Relaxed structures from a DFT study of Rh(CO) adsorbed on Al/Rh-terminated RhAl(110)

They can include metastable forms and reference structures, such as a clean host or a free molecule. Learned potentials proposed many of the starting structures, and made any amorphous part.

A slab (Al32CORh33), relaxed in rev-vdW-DF2 with the first 32 atoms held:
67
Lattice="10.3569 0 0 -3.4523 9.7646 0 0 0 22.5" pbc="T T F"
Rh 0.863 1.221 6
Al 3.452 1.221 6
Rh 6.042 1.221 6
Al 8.631 1.221 6
Al 0 3.662 6
Rh 2.589 3.662 6
Al 5.178 3.662 6
Rh 7.768 3.662 6
Rh -0.863 6.103 6
Al 1.726 6.103 6
Rh 4.315 6.103 6
Al 6.905 6.103 6
Al -1.726 8.544 6
Rh 0.863 8.544 6
Al 3.452 8.544 6
Rh 6.042 8.544 6
Al 0 0 8.114
Rh 2.589 0 8.114
Al 5.178 0 8.114
Rh 7.768 0 8.114
Rh -0.863 2.441 8.114
Al 1.726 2.441 8.114
Rh 4.315 2.441 8.114
Al 6.905 2.441 8.114
Al -1.726 4.882 8.114
Rh 0.863 4.882 8.114
Al 3.452 4.882 8.114
Rh 6.042 4.882 8.114
Rh -2.589 7.324 8.114
Al 0 7.324 8.114
Rh 2.589 7.324 8.114
Al 5.179 7.324 8.114
Rh 0.866 1.219 10.178
Al 3.446 1.217 10.243
Rh 6.042 1.225 10.193
Rh 2.587 3.662 10.183
Rh 7.74 3.681 10.204
Rh -0.867 6.101 10.193
Al 1.728 6.106 10.236
Rh 4.339 6.086 10.209
Rh 0.86 8.547 10.18
Al 3.45 8.541 10.236
Rh 6.041 8.546 10.183
Al -1.724 8.551 10.243
Al 8.635 1.228 10.251
Al -0.006 3.655 10.251
Al 5.171 3.657 10.261
Al 6.906 6.112 10.261
Rh 4.281 2.429 12.246
Rh 0.884 4.891 12.244
Rh 2.58 7.33 12.237
Rh -2.589 7.36 12.246
Rh 4.315 9.742 12.244
Rh 2.59 -0.001 12.255
Rh -0.832 2.419 12.258
Al 0.005 0.019 12.448
Al 1.71 2.43 12.448
Al 6.882 2.363 12.397
Al -1.659 4.93 12.397
Al 3.417 4.893 12.42
Rh 5.959 4.941 12.38
Al 0.012 7.341 12.439
Al 5.156 7.354 12.42
Al 1.714 9.748 12.439
Rh 7.621 3.766 14.158
C 6.057 4.879 14.46
O 5.479 5.296 15.398

A slab (Al32CORh33), relaxed in rev-vdW-DF2 with the first 32 atoms held:
67
Lattice="10.3569 0 0 -3.4523 9.7646 0 0 0 22.5" pbc="T T F"
Rh 0.863 1.221 6
Al 3.452 1.221 6
Rh 6.042 1.221 6
Al 8.631 1.221 6
Al 0 3.662 6
Rh 2.589 3.662 6
Al 5.178 3.662 6
Rh 7.768 3.662 6
Rh -0.863 6.103 6
Al 1.726 6.103 6
Rh 4.315 6.103 6
Al 6.905 6.103 6
Al -1.726 8.544 6
Rh 0.863 8.544 6
Al 3.452 8.544 6
Rh 6.042 8.544 6
Al 0 0 8.114
Rh 2.589 0 8.114
Al 5.178 0 8.114
Rh 7.768 0 8.114
Rh -0.863 2.441 8.114
Al 1.726 2.441 8.114
Rh 4.315 2.441 8.114
Al 6.905 2.441 8.114
Al -1.726 4.882 8.114
Rh 0.863 4.882 8.114
Al 3.452 4.882 8.114
Rh 6.042 4.882 8.114
Rh -2.589 7.324 8.114
Al 0 7.324 8.114
Rh 2.589 7.324 8.114
Al 5.179 7.324 8.114
Rh 0.867 1.218 10.189
Al 3.462 1.223 10.239
Rh 6.042 1.22 10.182
Al 0.001 3.663 10.239
Rh 2.59 3.661 10.181
Al 5.179 3.652 10.24
Rh 7.77 3.658 10.184
Rh -0.873 6.11 10.198
Al 1.726 6.102 10.239
Rh 4.319 6.099 10.189
Rh 0.867 8.543 10.184
Rh 6.051 8.538 10.192
Al 8.625 1.212 10.261
Al 6.911 6.104 10.263
Al -1.725 8.538 10.263
Al 3.459 8.552 10.261
Rh 2.638 0.012 12.244
Rh -0.857 2.462 12.249
Rh 6.047 4.832 12.244
Rh 0.866 4.88 12.243
Rh 2.571 7.311 12.249
Rh 4.321 2.437 12.252
Rh -2.542 7.291 12.295
Rh 4.32 9.761 12.28
Al 0.07 0.08 12.393
Al 1.745 2.459 12.431
Al -1.716 4.874 12.422
Al 3.441 4.859 12.431
Al 5.126 7.232 12.393
Al 0.011 7.317 12.422
Al 5.218 0.008 12.452
Al 6.91 2.401 12.452
Rh 6.067 8.527 14.146
C 7.373 7.604 15.093
O -2.19 7.042 15.722

A slab (Al32CORh33), relaxed in rev-vdW-DF2 with the first 32 atoms held:
67
Lattice="10.3569 0 0 -3.4523 9.7646 0 0 0 22.5" pbc="T T F"
Rh 0.863 1.221 6
Al 3.452 1.221 6
Rh 6.042 1.221 6
Al 8.631 1.221 6
Al 0 3.662 6
Rh 2.589 3.662 6
Al 5.178 3.662 6
Rh 7.768 3.662 6
Rh -0.863 6.103 6
Al 1.726 6.103 6
Rh 4.315 6.103 6
Al 6.905 6.103 6
Al -1.726 8.544 6
Rh 0.863 8.544 6
Al 3.452 8.544 6
Rh 6.042 8.544 6
Al 0 0 8.114
Rh 2.589 0 8.114
Al 5.178 0 8.114
Rh 7.768 0 8.114
Rh -0.863 2.441 8.114
Al 1.726 2.441 8.114
Rh 4.315 2.441 8.114
Al 6.905 2.441 8.114
Al -1.726 4.882 8.114
Rh 0.863 4.882 8.114
Al 3.452 4.882 8.114
Rh 6.042 4.882 8.114
Rh -2.589 7.324 8.114
Al 0 7.324 8.114
Rh 2.589 7.324 8.114
Al 5.179 7.324 8.114
Rh 0.864 1.218 10.183
Al 3.455 1.223 10.236
Rh 6.045 1.218 10.18
Al 8.629 1.214 10.243
Rh 2.565 3.679 10.209
Al 5.177 3.659 10.236
Rh 7.772 3.664 10.193
Rh -0.836 6.084 10.204
Rh 4.318 6.103 10.183
Rh 0.863 8.539 10.193
Al 3.458 8.548 10.243
Rh 6.039 8.546 10.178
Al -0.001 3.653 10.261
Al 1.734 6.107 10.261
Al 6.911 6.11 10.252
Al -1.731 8.536 10.252
Rh 2.59 0.022 12.244
Rh 4.324 2.435 12.237
Rh 9.494 2.405 12.246
Rh 6.021 4.874 12.244
Rh 2.624 7.335 12.246
Rh 7.767 0.001 12.255
Rh 7.736 7.346 12.258
Al 5.19 0.017 12.439
Al 1.749 2.411 12.419
Al 6.893 2.424 12.439
Rh 0.946 4.824 12.379
Al 8.564 4.835 12.397
Al 3.488 4.871 12.419
Al 5.195 7.335 12.448
Al 0.022 7.402 12.397
Al 6.9 9.745 12.448
Rh -0.715 5.999 14.159
C 0.853 4.891 14.46
O 1.439 4.479 15.395

A slab (Al32CORh33), relaxed in rev-vdW-DF2 with the first 32 atoms held:
67
Lattice="10.3569 0 0 -3.4523 9.7646 0 0 0 22.5" pbc="T T F"
Rh 0.863 1.221 6
Al 3.452 1.221 6
Rh 6.042 1.221 6
Al 8.631 1.221 6
Al 0 3.662 6
Rh 2.589 3.662 6
Al 5.178 3.662 6
Rh 7.768 3.662 6
Rh -0.863 6.103 6
Al 1.726 6.103 6
Rh 4.315 6.103 6
Al 6.905 6.103 6
Al -1.726 8.544 6
Rh 0.863 8.544 6
Al 3.452 8.544 6
Rh 6.042 8.544 6
Al 0 0 8.114
Rh 2.589 0 8.114
Al 5.178 0 8.114
Rh 7.768 0 8.114
Rh -0.863 2.441 8.114
Al 1.726 2.441 8.114
Rh 4.315 2.441 8.114
Al 6.905 2.441 8.114
Al -1.726 4.882 8.114
Rh 0.863 4.882 8.114
Al 3.452 4.882 8.114
Rh 6.042 4.882 8.114
Rh -2.589 7.324 8.114
Al 0 7.324 8.114
Rh 2.589 7.324 8.114
Al 5.179 7.324 8.114
Rh 0.864 1.228 10.196
Rh 6.026 1.221 10.186
Al 8.653 1.215 10.248
Rh 2.597 3.648 10.2
Rh 7.755 3.662 10.194
Rh -0.874 6.102 10.193
Al 1.718 6.109 10.242
Rh 4.325 6.099 10.196
Al 3.451 8.536 10.227
Rh 6.054 8.538 10.179
Al -1.722 8.554 10.247
Rh 0.855 8.553 10.184
Al 3.451 1.227 10.26
Al -0.005 3.659 10.255
Al 5.177 3.672 10.257
Al 6.905 6.103 10.255
Rh 0.859 4.898 12.244
Rh 2.574 7.355 12.242
Rh 4.329 9.694 12.226
Rh 2.606 0.029 12.261
Al 6.95 2.258 12.297
Rh -0.83 2.439 12.279
Rh 5.951 4.916 12.324
Rh -2.596 7.349 12.252
Al 0.003 0.023 12.429
Rh 4.36 2.562 12.363
Al -1.711 4.934 12.438
Al 3.377 4.957 12.41
Al 0.008 7.344 12.428
Al 5.167 0.016 12.46
Al 1.742 2.458 12.475
Al 5.168 7.308 12.46
C 5.521 3.38 13.912
Rh 7.573 3.568 14.106
O 5.359 3.524 15.104
